Relaxed structures from a DFT study of these cases:
- solid Al(C14H22N5)(Me)2 (C14H22N5 has SMILES Cc1cc(C)n(CC[N-]CCn2nc(C)cc2C)n1); molecular crystal, 4 formula units per primitive cell
- gaseous Al(C14H22N5)(Me)2 (C14H22N5 has SMILES Cc1cc(C)n(CC[N-]CCn2nc(C)cc2C)n1); 4 formula units per primitive cell

They can include metastable forms, forms that only their symmetry keeps from distorting, and reference structures, such as a clean host or a free molecule. Many lattices were held, and may come from another functional.

The crystal (AlC16H28N5), relaxed in rev-vdW-DF2 with the lattice free:
{"group": "P2_1/c", "cell": {"a": 12.978, "b": 9.466, "c": 14.376, "beta": 94.98}, "sites": [["Al", "4e", 0.1868, 0.0979, 0.3277], ["C", "4e", 0.0268, 0.0839, 0.6181], ["C", "4e", 0.0753, 0.6518, 0.9076], ["C", "4e", 0.0968, 0.7119, 0.4423], ["C", "4e", 0.1213, 0.2363, 0.8837], ["C", "4e", 0.1349, 0.047, 0.1979], ["C", "4e", 0.2041, 0.6998, 0.4522], ["C", "4e", 0.2419, 0.6418, 0.1837], ["C", "4e", 0.2712, 0.5805, 0.4869], ["C", "4e", 0.3029, 0.5076, 0.1941], ["C", "4e", 0.3097, 0.103, 0.629], ["C", "4e", 0.353, 0.6369, 0.9301], ["C", "4e", 0.3754, 0.2034, 0.6736], ["C", "4e", 0.3795, 0.5394, 0.8504], ["C", "4e", 0.39, 0.2062, 0.4001], ["C", "4e", 0.4092, 0.1555, 0.142], ["C", "4e", 0.4634, 0.219, 0.837], ["H", "4e", 0.0202, 0.5319, 0.1184], ["H", "4e", 0.0363, 0.2323, 0.8691], ["H", "4e", 0.0414, 0.6315, 0.4585], ["H", "4e", 0.05, 0.033, 0.1903], ["H", "4e", 0.0592, 0.118, 0.688], ["H", "4e", 0.0824, 0.1142, 0.5681], ["H", "4e", 0.1379, 0.2269, 0.9602], ["H", "4e", 0.1514, 0.1387, 0.8532], ["H", "4e", 0.1532, 0.1305, 0.1481], ["H", "4e", 0.1683, 0.5527, 0.674], ["H", "4e", 0.1906, 0.6541, 0.2406], ["H", "4e", 0.1937, 0.644, 0.1169], ["H", "4e", 0.2228, 0.0057, 0.0099], ["H", "4e", 0.2716, 0.1105, 0.5586], ["H", "4e", 0.2928, 0.7354, 0.186], ["H", "4e", 0.317, 0.5405, 0.4311], ["H", "4e", 0.3248, 0.6128, 0.5468], ["H", "4e", 0.3383, 0.212, 0.9252], ["H", "4e", 0.3576, 0.5945, 0.7834], ["H", "4e", 0.3607, 0.0718, 0.1688], ["H", "4e", 0.3738, 0.5847, 0.998], ["H", "4e", 0.3961, 0.737, 0.9282], ["H", "4e", 0.4013, 0.1502, 0.0654], ["H", "4e", 0.438, 0.1663, 0.4626], ["H", "4e", 0.4648, 0.5291, 0.855], ["H", "4e", 0.4836, 0.7041, 0.1913], ["H", "4e", 0.4902, 0.1313, 0.1667], ["H", "4e", 0.4902, 0.6379, 0.6233], ["N", "4e", 0.1648, 0.5827, 0.8974], ["N", "4e", 0.2432, 0.6757, 0.924], ["N", "4e", 0.3286, 0.0966, 0.3532], ["N", "4e", 0.3613, 0.0209, 0.7738], ["N", "4e", 0.4054, 0.1489, 0.7594]]}

A free molecule (1 Al, 16 C, 28 H and 5 N atoms), relaxed in rev-vdW-DF2:
50
pbc="F F F"
H 1.468 1.437 4.285
H -1.052 -4.561 -3.104
H 4.347 3.162 2.004
H 4.288 1.618 2.895
H 4.06 3.148 3.765
H -1.894 2.627 3.028
H -1.241 1.235 3.924
H -1.622 1.074 2.192
H -4.042 -2.287 -3.159
H -3.242 -3.431 -4.26
H -3.038 -1.679 -4.495
H 1.374 -4.669 -1.771
H 0.891 -4.147 -0.138
H 1.986 -3.132 -1.097
H -0.011 4.193 0.022
H -1.352 3.221 0.698
H -3.148 -0.266 -2.337
H -1.597 0.477 -2.834
H -0.638 2.532 -1.66
H 0.963 2.136 -1
H -2.573 1.432 -0.699
H -2.376 -0.152 0.069
H 0.437 -1.015 2.54
H 0.512 -2.59 1.738
H -1.025 -1.713 1.815
H 2.591 -0.242 -1.56
H 3.076 -1.171 -0.122
H 2.785 0.568 0.005
N 1.863 3.097 1.442
C 1.363 1.954 3.335
C -1.018 -3.575 -2.652
C 2.378 2.552 2.552
C 0.18 2.16 2.637
C -1.919 -2.536 -2.86
C -0.063 -3.09 -1.746
N 0.524 2.861 1.517
N -1.502 -1.492 -2.097
N -0.356 -1.815 -1.417
N -0.558 0.825 -0.384
C 3.846 2.624 2.82
C -1.22 1.756 2.957
C -3.122 -2.474 -3.737
C 1.112 -3.796 -1.158
C -0.301 3.189 0.37
C -2.087 -0.147 -2.065
C -0.113 2.15 -0.755
C -1.934 0.525 -0.691
C 0.063 -1.584 1.67
C 2.419 -0.358 -0.475
Al 0.517 -0.628 -0.007

A free molecule (1 Al, 16 C, 28 H and 5 N atoms), relaxed in rev-vdW-DF2:
50
pbc="F F F"
H -2.385 3.197 0.819
H 1.296 -0.071 3.876
H -2.86 1.264 3.292
H -1.116 1.564 3.145
H -1.737 -0.107 3.078
H -1.824 2.339 -2.775
H -2.843 3.484 -1.877
H -3.569 2.033 -2.605
H -0.159 -3.313 2.683
H 0.75 -2.742 4.102
H 1.571 -3.702 2.851
H 2.084 2.302 2.705
H 0.927 2.458 1.355
H 2.65 2.208 1.015
H -3.064 -0.311 -2.555
H -2.63 -1.574 -1.384
H 1.079 -3.554 0.48
H 2.155 -2.626 -0.599
H -1.106 -1.562 -3.322
H -0.723 0.157 -3.084
H -0.016 -3.216 -1.679
H -0.895 -2.373 -0.37
H 0.831 2.164 -2.754
H 1.932 2.673 -1.477
H 0.224 2.347 -1.095
H 4.153 0.287 -1.562
H 3.466 -0.288 -3.087
H 3.708 -1.418 -1.75
N -2.068 -0.093 0.543
C -2.307 2.162 0.497
C 1.351 -0.367 2.833
C -2.089 1.016 1.296
C -2.427 1.693 -0.805
C 1.156 -1.648 2.326
C 1.613 0.462 1.731
N -2.282 0.338 -0.732
N 1.318 -1.56 0.982
N 1.594 -0.277 0.605
N 0.179 -1.092 -1.69
C -1.942 0.931 2.781
C -2.677 2.418 -2.083
C 0.814 -2.92 3.021
C 1.835 1.936 1.7
C -2.302 -0.62 -1.82
C 1.205 -2.596 -0.039
C -0.939 -0.779 -2.542
C 0.031 -2.342 -0.984
C 1.084 1.999 -1.69
C 3.388 -0.388 -1.989
Al 1.566 0.104 -1.368
